Relaxed structures from a DFT study of interstitial Ir in SiC (P63mc)

They can include metastable forms and reference structures, such as a clean host or a free molecule. Learned potentials proposed many of the starting structures, and made any amorphous part.

A periodic cell (C200IrSi200, charge +1), relaxed in DD-r2SCAN (15.1% exact exchange):
401
Lattice="15.3472 0 0 -7.6736 13.2911 0 0 0 20.0951" pbc="T T T"
C 7.647 7.963 1.825
C -6.142 10.662 1.825
C 6.057 10.68 1.76
C 3.072 0.006 1.88
C 6.138 0.003 1.879
C 9.201 0.004 1.877
C 12.26 0.013 1.869
C 15.342 0.003 1.883
C 1.533 2.66 1.883
C 4.604 2.658 1.878
C 7.671 2.657 1.879
C 10.736 2.662 1.877
C 13.809 2.66 1.881
C -0.003 5.318 1.883
C 3.067 5.318 1.883
C 6.135 5.312 1.88
C 9.201 5.304 1.857
C 12.275 5.314 1.882
C -4.592 7.967 1.864
C -1.534 7.978 1.882
C 1.532 7.977 1.881
C 4.599 7.978 1.883
C -3.062 10.645 1.857
C -0.006 10.637 1.877
C 3.049 10.641 1.869
Si 7.587 9.797 2.294
Si -0.004 1.777 2.508
Si 3.071 1.779 2.505
Si 6.138 1.773 2.507
Si 9.205 1.773 2.507
Si 12.269 1.779 2.503
Si -1.536 4.43 2.508
Si 1.532 4.432 2.509
Si 4.599 4.426 2.505
Si 7.671 4.426 2.503
Si 10.738 4.428 2.504
Si -3.063 7.085 2.499
Si 0 7.09 2.508
Si 3.064 7.09 2.508
Si 6.132 7.082 2.494
Si 9.21 7.072 2.461
Si -4.589 9.753 2.461
Si -1.535 9.752 2.504
Si 1.525 9.751 2.503
Si 4.581 9.76 2.482
Si -6.136 12.414 2.494
Si -3.067 12.41 2.503
Si -0.003 12.408 2.507
Si 3.059 12.411 2.502
Si 6.116 12.419 2.482
C 7.278 9.975 4.11
Ir 8.839 9.074 4.282
C 0 1.782 4.401
C 3.079 1.799 4.399
C 6.14 1.772 4.402
C 9.208 1.769 4.401
C 12.273 1.784 4.397
C -1.529 4.426 4.4
C 1.532 4.432 4.401
C 4.586 4.409 4.399
C 7.672 4.417 4.404
C 10.753 4.41 4.403
C 6.078 7.016 4.406
C 9.267 6.974 4.38
C -3.032 7.067 4.398
C 0.006 7.086 4.4
C 3.061 7.084 4.401
C -1.512 9.749 4.403
C 1.523 9.745 4.397
C 4.545 9.745 4.39
C -4.475 9.754 4.38
C -3.058 12.413 4.404
C 0.003 12.406 4.401
C 3.063 12.409 4.398
C -6.107 12.495 4.406
C 6.111 12.457 4.39
Si -0.012 0.024 5.028
Si 6.152 0.005 5.027
Si 9.206 0.001 5.024
Si 12.255 0.029 5.023
Si 3.112 0.061 5.031
Si 7.676 2.645 5.027
Si 10.744 2.647 5.026
Si -1.535 2.661 5.022
Si 1.535 2.666 5.024
Si 4.608 2.656 5.027
Si 6.107 5.25 5.031
Si 9.226 5.25 5.049
Si -3.058 5.295 5.026
Si 0.001 5.316 5.023
Si 3.063 5.313 5.024
Si -1.51 7.976 5.026
Si 1.533 7.974 5.022
Si 4.577 7.973 5.028
Si 0.01 10.638 5.026
Si 3.033 10.638 5.023
Si -3.003 10.651 5.049
Si -4.501 7.915 5.091
Si 5.978 10.726 5.056
Si 7.578 7.592 5.233
Si -5.856 10.907 5.233
C 0.001 0.005 6.91
C 3.085 0.009 6.92
C 6.146 0 6.913
C 12.278 0 6.909
C -1.533 2.658 6.907
C 1.538 2.658 6.908
C 4.608 2.656 6.911
C 7.677 2.652 6.913
C 10.747 2.651 6.911
C -3.066 5.311 6.91
C 0.002 5.315 6.907
C 3.071 5.314 6.908
C 6.139 5.298 6.92
C 9.213 5.298 6.931
C -4.585 7.964 6.938
C -1.528 7.974 6.91
C 1.536 7.973 6.907
C 4.6 7.971 6.91
C -3.052 10.638 6.931
C 0.008 10.633 6.911
C 3.069 10.633 6.909
C 6.139 10.633 6.919
C 1.538 13.289 6.909
C 7.654 7.913 7.021
C -6.095 10.681 7.021
Si 1.54 0.892 7.545
Si 7.68 0.883 7.544
Si 10.744 0.883 7.543
Si 13.81 0.89 7.541
Si 0.002 3.544 7.538
Si 3.072 3.543 7.541
Si 12.281 3.538 7.542
Si -1.53 6.2 7.541
Si 1.536 6.201 7.538
Si 4.602 6.195 7.545
Si 0.007 8.861 7.542
Si 3.065 8.861 7.541
Si 9.218 8.855 7.544
Si 1.538 11.52 7.543
Si 4.618 0.893 7.55
Si 6.14 3.529 7.55
Si 9.215 3.525 7.553
Si 7.671 6.142 7.615
Si 10.752 6.182 7.562
Si -3.047 8.864 7.562
Si 6.118 8.856 7.561
Si -1.514 11.523 7.553
Si 4.596 11.524 7.553
Si 7.667 11.539 7.561
Si -4.553 11.551 7.615
C 1.539 0.884 9.432
C 4.611 0.888 9.436
C 7.678 0.884 9.431
C 10.746 0.883 9.43
C 13.814 0.886 9.428
C 0.002 3.543 9.426
C 3.072 3.543 9.429
C 6.141 3.538 9.436
C 9.212 3.535 9.438
C 12.28 3.542 9.429
C -1.533 6.202 9.429
C 1.537 6.201 9.426
C 4.608 6.199 9.432
C 10.744 6.196 9.441
C -3.063 8.863 9.441
C 0.003 8.86 9.429
C 3.071 8.859 9.428
C 6.137 8.861 9.44
C 9.213 8.858 9.431
C -1.525 11.52 9.438
C 1.538 11.518 9.43
C 4.604 11.519 9.434
C 7.672 11.52 9.44
C 7.676 6.178 9.474
C -4.582 11.529 9.474
Si 0.003 5.315 10.05
Si 0.001 0.004 10.056
Si 3.077 0.011 10.071
Si 6.145 0.001 10.058
Si 12.279 0.001 10.054
Si -1.532 2.658 10.051
Si 1.537 2.659 10.052
Si 4.605 2.658 10.057
Si 7.676 2.652 10.058
Si 10.748 2.653 10.055
Si -3.064 5.312 10.056
Si 3.07 5.314 10.052
Si 6.133 5.304 10.071
Si 9.216 5.301 10.073
Si -4.6 7.972 10.058
Si -1.528 7.972 10.056
Si 1.536 7.972 10.051
Si 4.602 7.972 10.056
Si 7.676 7.969 10.059
Si -6.133 10.634 10.059
Si -3.052 10.634 10.074
Si 0.007 10.632 10.055
Si 3.069 10.631 10.054
Si 6.137 10.634 10.061
Si 1.538 13.289 10.053
C 0.002 0.002 11.934
C 3.072 0.005 11.944
C 6.141 0 11.937
C 9.21 -0.001 11.933
C 12.279 0 11.933
C -1.533 2.658 11.931
C 1.536 2.659 11.933
C 4.604 2.658 11.937
C 7.674 2.656 11.937
C 10.746 2.657 11.935
C -3.066 5.315 11.935
C 0.001 5.316 11.932
C 3.069 5.315 11.933
C 6.136 5.312 11.944
C 9.213 5.311 11.946
C -4.602 7.974 11.936
C -1.532 7.973 11.935
C 1.536 7.973 11.931
C 4.604 7.973 11.934
C 7.675 7.973 11.936
C -6.137 10.633 11.936
C -3.063 10.632 11.946
C 0.003 10.632 11.935
C 3.07 10.631 11.933
C 6.139 10.633 11.936
Si 0.001 1.774 12.562
Si 3.069 1.776 12.568
Si 6.139 1.772 12.565
Si 9.21 1.771 12.563
Si 12.28 1.773 12.561
Si -1.532 4.43 12.562
Si 1.535 4.43 12.562
Si 4.601 4.429 12.568
Si 7.674 4.427 12.568
Si 10.748 4.427 12.567
Si -3.066 7.087 12.563
Si 0.002 7.087 12.562
Si 3.068 7.087 12.562
Si 6.138 7.087 12.564
Si 9.21 7.087 12.565
Si -4.601 9.746 12.565
Si -1.529 9.744 12.567
Si 1.535 9.744 12.561
Si 4.603 9.746 12.561
Si 7.674 9.746 12.563
Si -6.138 12.407 12.564
Si -3.067 12.407 12.568
Si 0.002 12.404 12.563
Si 3.07 12.405 12.56
Si 6.14 12.406 12.561
C 0 1.775 14.449
C 9.208 1.773 14.45
C 12.278 1.775 14.446
C -1.534 4.431 14.45
C -3.069 7.088 14.45
C 0 7.088 14.45
C 3.067 7.087 14.449
C 6.137 7.088 14.449
C 9.209 7.088 14.449
C -4.604 9.747 14.449
C 1.532 9.745 14.446
C 4.602 9.746 14.446
C 7.673 9.747 14.447
C -6.14 12.407 14.449
C -0.001 12.405 14.45
C 3.068 12.406 14.446
C 6.138 12.407 14.446
C 3.068 1.776 14.453
C 6.137 1.773 14.452
C 1.533 4.431 14.451
C 4.601 4.43 14.453
C 7.672 4.43 14.452
C 10.745 4.43 14.451
C -1.533 9.745 14.451
C -3.07 12.406 14.452
Si -0.001 0.004 15.065
Si 3.068 0.003 15.068
Si 6.139 0.001 15.07
Si 9.207 0.001 15.068
Si 12.277 0.004 15.062
Si -1.535 2.66 15.07
Si 1.533 2.66 15.072
Si 4.602 2.659 15.073
Si 7.672 2.658 15.07
Si 10.744 2.659 15.069
Si -3.068 5.316 15.07
Si 0 5.317 15.072
Si 3.067 5.317 15.072
Si 6.136 5.316 15.068
Si 9.209 5.315 15.067
Si -4.603 7.974 15.068
Si -1.534 7.974 15.07
Si 1.533 7.974 15.07
Si 4.601 7.974 15.065
Si 7.673 7.975 15.065
Si -6.139 10.634 15.065
Si -3.068 10.633 15.067
Si 0 10.632 15.069
Si 3.065 10.632 15.062
Si 6.136 10.634 15.062
C -0.002 0.006 16.946
C 3.067 0.005 16.949
C 12.274 0.009 16.941
C 6.134 5.316 16.949
C 9.208 5.316 16.947
C -4.604 7.975 16.949
C 4.598 7.974 16.946
C 7.671 7.974 16.945
C -6.14 10.635 16.945
C -3.069 10.634 16.947
C 3.06 10.632 16.941
C 6.132 10.637 16.941
C 6.137 0.002 16.952
C 9.205 0.002 16.95
C -1.536 2.661 16.953
C 1.532 2.661 16.955
C 4.602 2.66 16.955
C 7.671 2.659 16.952
C 10.742 2.66 16.95
C -3.07 5.317 16.953
C -0.002 5.318 16.955
C 3.066 5.317 16.955
C -1.535 7.974 16.953
C 1.532 7.975 16.953
C -0.003 10.633 16.95
Si 1.532 0.888 17.578
Si 4.603 0.888 17.579
Si 7.671 0.888 17.578
Si 10.738 0.89 17.574
Si 13.809 0.889 17.575
Si -0.002 3.546 17.582
Si 3.067 3.546 17.582
Si 6.136 3.545 17.579
Si 9.206 3.543 17.574
Si 12.276 3.546 17.579
Si -1.536 6.203 17.582
Si 1.532 6.204 17.582
Si 4.601 6.204 17.578
Si 7.67 6.198 17.566
Si 10.742 6.202 17.574
Si -3.069 8.862 17.574
Si -0.002 8.862 17.579
Si 3.065 8.863 17.575
Si 6.132 8.861 17.561
Si 9.207 8.861 17.568
Si -4.602 11.524 17.566
Si -1.535 11.522 17.574
Si 1.529 11.521 17.574
Si 4.588 11.529 17.553
Si 7.67 11.525 17.561
C 7.669 6.192 19.449
C 6.127 8.865 19.445
C -4.598 11.528 19.449
C 4.57 11.538 19.426
C 7.664 11.527 19.445
C 1.532 0.888 19.471
C 4.603 0.889 19.469
C 7.669 0.889 19.468
C 10.734 0.893 19.464
C 13.807 0.889 19.468
C -0.003 3.546 19.473
C 3.067 3.546 19.473
C 6.136 3.544 19.469
C 9.204 3.541 19.462
C 12.274 3.545 19.471
C -1.538 6.204 19.473
C 1.532 6.204 19.473
C 4.601 6.204 19.471
C 10.74 6.2 19.464
C -3.069 8.864 19.464
C -0.003 8.863 19.471
C 3.064 8.864 19.468
C 9.206 8.862 19.457
C -1.534 11.524 19.462
C 1.524 11.524 19.464
Si 7.662 7.963 20.044
Si -6.135 10.649 20.044
Si 6.097 10.657 20.011
Si 3.07 0.004 20.084
Si 6.137 0.003 20.087
Si 9.202 0.004 20.086
Si 12.264 0.007 20.076
Si 15.342 0.002 20.083
Si 1.532 2.66 20.091
Si 4.602 2.659 20.088
Si 7.671 2.659 20.087
Si 10.737 2.661 20.086
Si 13.809 2.66 20.089
Si -0.003 5.318 20.092
Si 3.066 5.318 20.091
Si 6.136 5.315 20.084
Si 9.204 5.309 20.071
Si 12.275 5.316 20.089
Si -4.602 7.973 20.073
Si -1.536 7.977 20.089
Si 1.531 7.977 20.089
Si 4.6 7.978 20.083
Si -3.065 10.64 20.071
Si -0.005 10.637 20.086
Si 3.056 10.641 20.076

A periodic cell (C200IrSi200, net moment 1 μB), relaxed in DD-r2SCAN (15.1% exact exchange):
401
Lattice="15.3472 0 0 -7.6736 13.2911 0 0 0 20.0951" pbc="T T T"
Si 1.532 2.657 -0.001
Si -0.003 5.316 -0.001
Si 3.067 5.316 -0.002
C 7.65 7.936 1.819
C 6.083 10.659 1.811
C 3.073 0.003 1.881
C 6.141 0.003 1.878
C 9.205 0.001 1.878
C 12.269 0.002 1.877
C 15.342 0.002 1.884
C 1.532 2.657 1.884
C 4.604 2.655 1.878
C 7.672 2.653 1.877
C 10.741 2.653 1.878
C 13.809 2.656 1.881
C -0.004 5.316 1.884
C 3.065 5.315 1.883
C 6.132 5.304 1.876
C 9.205 5.29 1.851
C 12.275 5.31 1.882
C -4.588 7.962 1.857
C -1.535 7.978 1.884
C 1.529 7.976 1.881
C 4.594 7.976 1.882
C -3.056 10.646 1.854
C -0.004 10.637 1.877
C 3.051 10.636 1.872
C 9.191 10.651 1.855
Si 7.581 9.731 2.411
Si -0.005 1.772 2.51
Si 3.072 1.776 2.507
Si 6.14 1.772 2.508
Si 9.207 1.77 2.508
Si 12.274 1.769 2.507
Si -1.538 4.427 2.509
Si 1.53 4.43 2.511
Si 4.6 4.424 2.507
Si 7.672 4.423 2.503
Si 10.738 4.422 2.506
Si -3.068 7.084 2.499
Si -0.003 7.089 2.51
Si 3.061 7.088 2.51
Si 6.128 7.077 2.493
Si 9.208 7.06 2.467
Si 1.524 9.75 2.507
Si -4.584 9.754 2.477
Si -1.535 9.755 2.509
Si 4.582 9.754 2.504
Si -6.138 12.409 2.499
Si -3.063 12.408 2.507
Si 0 12.407 2.508
Si 3.063 12.405 2.507
Si 6.128 12.402 2.498
C 7.178 9.606 4.23
Ir 9.029 9.077 4.271
C -0.006 1.781 4.402
C 3.084 1.809 4.4
C 6.143 1.777 4.402
C 9.21 1.769 4.401
C 12.28 1.766 4.4
C -1.532 4.423 4.401
C 1.527 4.43 4.402
C 4.586 4.412 4.399
C 7.666 4.408 4.401
C 10.752 4.399 4.402
C 9.228 6.934 4.36
C 6.046 7.006 4.393
C -3.031 7.062 4.396
C -0.001 7.086 4.401
C 3.043 7.08 4.4
C 1.512 9.746 4.4
C 4.501 9.75 4.401
C -4.395 9.791 4.39
C -1.5 9.757 4.406
C -3.042 12.433 4.407
C 0.007 12.41 4.403
C 3.062 12.408 4.401
C 6.131 12.409 4.398
C -6.103 12.537 4.399
Si 6.159 0.016 5.027
Si 9.21 0.004 5.024
Si 12.272 0.003 5.022
Si 15.333 0.02 5.028
Si 3.119 0.071 5.029
Si 7.676 2.648 5.024
Si 10.749 2.642 5.024
Si 1.532 2.664 5.023
Si 4.61 2.664 5.025
Si 13.81 2.658 5.022
Si -0.004 5.316 5.022
Si 3.059 5.312 5.022
Si 6.113 5.261 5.025
Si 9.215 5.256 5.036
Si 12.283 5.293 5.022
Si -1.517 7.983 5.023
Si 1.523 7.975 5.022
Si 4.558 7.975 5.018
Si 0.011 10.64 5.027
Si 3.019 10.638 5.026
Si 6.004 10.647 5.042
Si 7.508 7.767 5.145
Si -4.5 7.902 5.098
Si -2.986 10.672 5.059
Si -5.852 10.943 5.199
C 0 0.009 6.911
C 3.088 0.018 6.919
C 6.15 0.007 6.916
C 9.212 0.002 6.912
C 12.278 0 6.909
C -1.535 2.659 6.908
C 1.537 2.661 6.908
C 4.61 2.662 6.911
C 7.677 2.656 6.912
C 10.746 2.653 6.911
C -3.068 5.312 6.909
C -0.001 5.317 6.907
C 3.068 5.316 6.907
C 6.137 5.305 6.914
C 9.21 5.303 6.923
C -4.583 7.964 6.946
C -1.531 7.979 6.91
C 1.531 7.976 6.908
C 4.594 7.975 6.907
C -3.042 10.649 6.942
C 0.008 10.638 6.915
C 3.063 10.637 6.914
C 6.132 10.636 6.922
C 7.643 7.941 6.974
C -6.097 10.697 7.004
Si 1.54 0.893 7.542
Si 4.62 0.898 7.549
Si 7.682 0.889 7.544
Si 10.746 0.885 7.541
Si 13.81 0.89 7.539
Si 0 3.546 7.536
Si 3.072 3.546 7.538
Si 6.142 3.539 7.545
Si 9.213 3.534 7.547
Si 12.279 3.541 7.539
Si -1.534 6.203 7.537
Si 1.533 6.204 7.536
Si 4.601 6.2 7.538
Si 0.004 8.865 7.541
Si 3.062 8.863 7.539
Si 9.21 8.867 7.515
Si 1.537 11.523 7.546
Si 4.597 11.523 7.549
Si 7.671 6.17 7.574
Si 10.746 6.185 7.556
Si -3.05 8.871 7.558
Si 6.117 8.863 7.556
Si -1.512 11.53 7.558
Si 7.665 11.538 7.553
Si -4.555 11.555 7.604
C 1.539 0.887 9.431
C 4.612 0.891 9.437
C 7.679 0.888 9.433
C 10.746 0.886 9.43
C 13.813 0.887 9.429
C 0.001 3.545 9.427
C 3.071 3.545 9.428
C 6.142 3.543 9.434
C 9.212 3.54 9.435
C 12.279 3.544 9.429
C -1.535 6.204 9.428
C 1.535 6.203 9.426
C 4.606 6.203 9.428
C 7.675 6.19 9.45
C 10.743 6.198 9.439
C -3.064 8.867 9.441
C 0.001 8.863 9.431
C 3.068 8.862 9.429
C 6.133 8.864 9.439
C 9.209 8.864 9.416
C -1.523 11.525 9.443
C 1.537 11.522 9.434
C 4.601 11.522 9.435
C 7.67 11.523 9.437
C -4.583 11.533 9.47
Si -1.533 2.659 10.049
Si 1.536 2.66 10.05
Si 0.001 5.317 10.048
Si 3.069 5.317 10.048
Si -4.604 7.977 10.048
Si 1.535 7.975 10.05
Si 7.675 7.975 10.048
Si -6.135 10.636 10.05
Si 0.001 0.004 10.053
Si 3.077 0.012 10.067
Si 6.146 0.005 10.059
Si 9.212 0.001 10.053
Si 12.279 0.002 10.052
Si 4.607 2.662 10.054
Si 7.676 2.657 10.055
Si 10.746 2.656 10.052
Si -3.067 5.315 10.053
Si 6.137 5.313 10.058
Si 9.212 5.309 10.062
Si -1.531 7.975 10.054
Si 4.601 7.974 10.053
Si -3.054 10.637 10.07
Si 0.006 10.635 10.057
Si 3.069 10.634 10.053
Si 6.136 10.636 10.057
C 0.001 0.002 11.934
C 3.072 0.007 11.944
C 6.141 0.003 11.939
C 9.21 0.001 11.935
C 12.279 0.001 11.934
C -1.533 2.659 11.932
C 1.535 2.66 11.933
C 4.604 2.66 11.936
C 7.674 2.659 11.936
C 10.745 2.658 11.934
C -3.067 5.316 11.934
C 0.001 5.317 11.931
C 3.069 5.317 11.932
C 6.137 5.316 11.937
C 9.21 5.314 11.939
C -4.604 7.976 11.931
C -1.533 7.974 11.935
C 1.535 7.974 11.932
C 4.603 7.974 11.934
C 7.675 7.975 11.93
C -6.137 10.634 11.932
C -3.063 10.634 11.946
C 0.003 10.633 11.938
C 3.07 10.632 11.934
C 6.138 10.634 11.936
Si 0.001 1.774 12.562
Si 3.069 1.777 12.567
Si 6.139 1.774 12.564
Si 9.21 1.773 12.562
Si 12.28 1.773 12.561
Si -1.533 4.431 12.561
Si 1.534 4.431 12.561
Si 4.602 4.431 12.564
Si 7.673 4.43 12.564
Si 10.746 4.429 12.563
Si -3.069 7.089 12.561
Si 0.001 7.088 12.562
Si 3.068 7.088 12.561
Si 6.139 7.089 12.56
Si 9.209 7.089 12.56
Si -4.603 9.747 12.562
Si -1.531 9.746 12.567
Si 1.536 9.745 12.562
Si 4.604 9.746 12.561
Si 7.674 9.747 12.56
Si -6.138 12.407 12.562
Si -3.067 12.408 12.568
Si 0.002 12.406 12.564
Si 3.07 12.405 12.561
Si 6.14 12.407 12.562
C 0 1.774 14.45
C 9.208 1.773 14.45
C 12.279 1.773 14.448
C -1.534 4.43 14.45
C 7.672 4.43 14.45
C 10.745 4.43 14.449
C -3.07 7.088 14.449
C 3.067 7.087 14.449
C 6.138 7.089 14.447
C 9.208 7.089 14.447
C -4.605 9.747 14.449
C 1.534 9.745 14.449
C 4.602 9.746 14.448
C 7.673 9.747 14.447
C -6.139 12.406 14.449
C 3.069 12.405 14.449
C 6.139 12.406 14.448
C 3.068 1.775 14.453
C 6.137 1.774 14.451
C 1.533 4.431 14.451
C 4.601 4.43 14.45
C 0 7.087 14.45
C -1.534 9.745 14.453
C -3.07 12.407 14.453
C 0 12.405 14.451
Si -0.001 0.002 15.069
Si 3.068 0.002 15.071
Si 6.139 0.001 15.071
Si 9.208 0 15.07
Si 12.278 0.002 15.067
Si -1.535 2.659 15.071
Si 1.533 2.659 15.073
Si 4.603 2.659 15.072
Si 7.673 2.658 15.069
Si 10.744 2.658 15.069
Si -3.069 5.316 15.07
Si -0.001 5.316 15.072
Si 3.067 5.316 15.072
Si 6.136 5.316 15.067
Si 9.209 5.315 15.066
Si -4.605 7.974 15.068
Si -1.535 7.973 15.071
Si 1.533 7.974 15.071
Si 4.602 7.974 15.067
Si 7.673 7.974 15.066
Si -6.14 10.633 15.068
Si -3.069 10.633 15.069
Si 0 10.632 15.07
Si 3.067 10.632 15.067
Si 6.137 10.633 15.065
C -0.002 0.002 16.95
C 12.276 0.003 16.946
C 7.671 2.657 16.95
C 10.743 2.657 16.95
C 6.134 5.314 16.947
C 9.208 5.313 16.945
C -4.605 7.974 16.949
C 4.599 7.973 16.948
C 7.671 7.973 16.947
C -3.07 10.633 16.949
C 3.063 10.631 16.946
C 6.134 10.634 16.945
C 9.206 10.633 16.948
C 3.067 0.002 16.952
C 6.138 0.001 16.951
C 9.207 0 16.951
C -1.536 2.658 16.954
C 1.533 2.658 16.956
C 4.602 2.658 16.954
C -3.069 5.315 16.951
C -0.002 5.316 16.956
C 3.066 5.316 16.955
C -1.535 7.973 16.952
C 1.532 7.973 16.954
C -0.001 10.632 16.951
Si 1.533 0.886 17.582
Si 4.603 0.886 17.581
Si 7.672 0.886 17.579
Si 10.741 0.886 17.578
Si 13.81 0.886 17.58
Si -0.002 3.544 17.584
Si 3.067 3.544 17.584
Si 6.137 3.543 17.579
Si 9.207 3.54 17.574
Si 12.276 3.544 17.581
Si -1.537 6.202 17.583
Si 1.532 6.202 17.584
Si 4.602 6.202 17.58
Si 7.671 6.195 17.568
Si 10.742 6.2 17.575
Si -3.07 8.861 17.576
Si -0.002 8.861 17.581
Si 3.066 8.86 17.579
Si 6.133 8.86 17.57
Si 9.207 8.86 17.575
Si -4.605 11.52 17.575
Si -1.534 11.52 17.576
Si 1.531 11.519 17.578
Si 4.595 11.522 17.567
Si 7.67 11.52 17.572
C 7.67 6.186 19.447
C 4.583 11.527 19.445
C 1.532 0.885 19.473
C 4.603 0.885 19.469
C 7.672 0.885 19.467
C 10.739 0.886 19.467
C 13.809 0.885 19.47
C -0.003 3.544 19.474
C 3.067 3.543 19.473
C 6.137 3.54 19.467
C 9.207 3.534 19.459
C 12.276 3.542 19.47
C -1.538 6.203 19.474
C 1.532 6.202 19.474
C 4.601 6.202 19.471
C 10.741 6.196 19.461
C -3.068 8.863 19.462
C -0.003 8.862 19.471
C 3.064 8.861 19.469
C 6.129 8.861 19.452
C 9.205 8.858 19.462
C -4.603 11.521 19.459
C -1.532 11.523 19.46
C 1.528 11.52 19.465
C 7.664 11.522 19.455
Si 3.07 -0.001 20.09
Si 6.139 0 20.088
Si 9.205 0 20.089
Si 12.271 -0.001 20.086
Si 4.603 2.656 20.09
Si 7.673 2.655 20.087
Si 10.74 2.655 20.088
Si 13.809 2.657 20.092
Si 6.137 5.311 20.086
Si 9.205 5.303 20.072
Si 12.273 5.314 20.091
Si -4.601 7.971 20.077
Si -1.537 7.977 20.092
Si 1.531 7.976 20.092
Si 4.6 7.976 20.089
Si 7.663 7.957 20.056
Si -6.144 10.64 20.073
Si -3.064 10.639 20.076
Si -0.004 10.635 20.088
Si 3.06 10.636 20.084
Si 6.113 10.644 20.051
Si 7.669 13.289 20.091
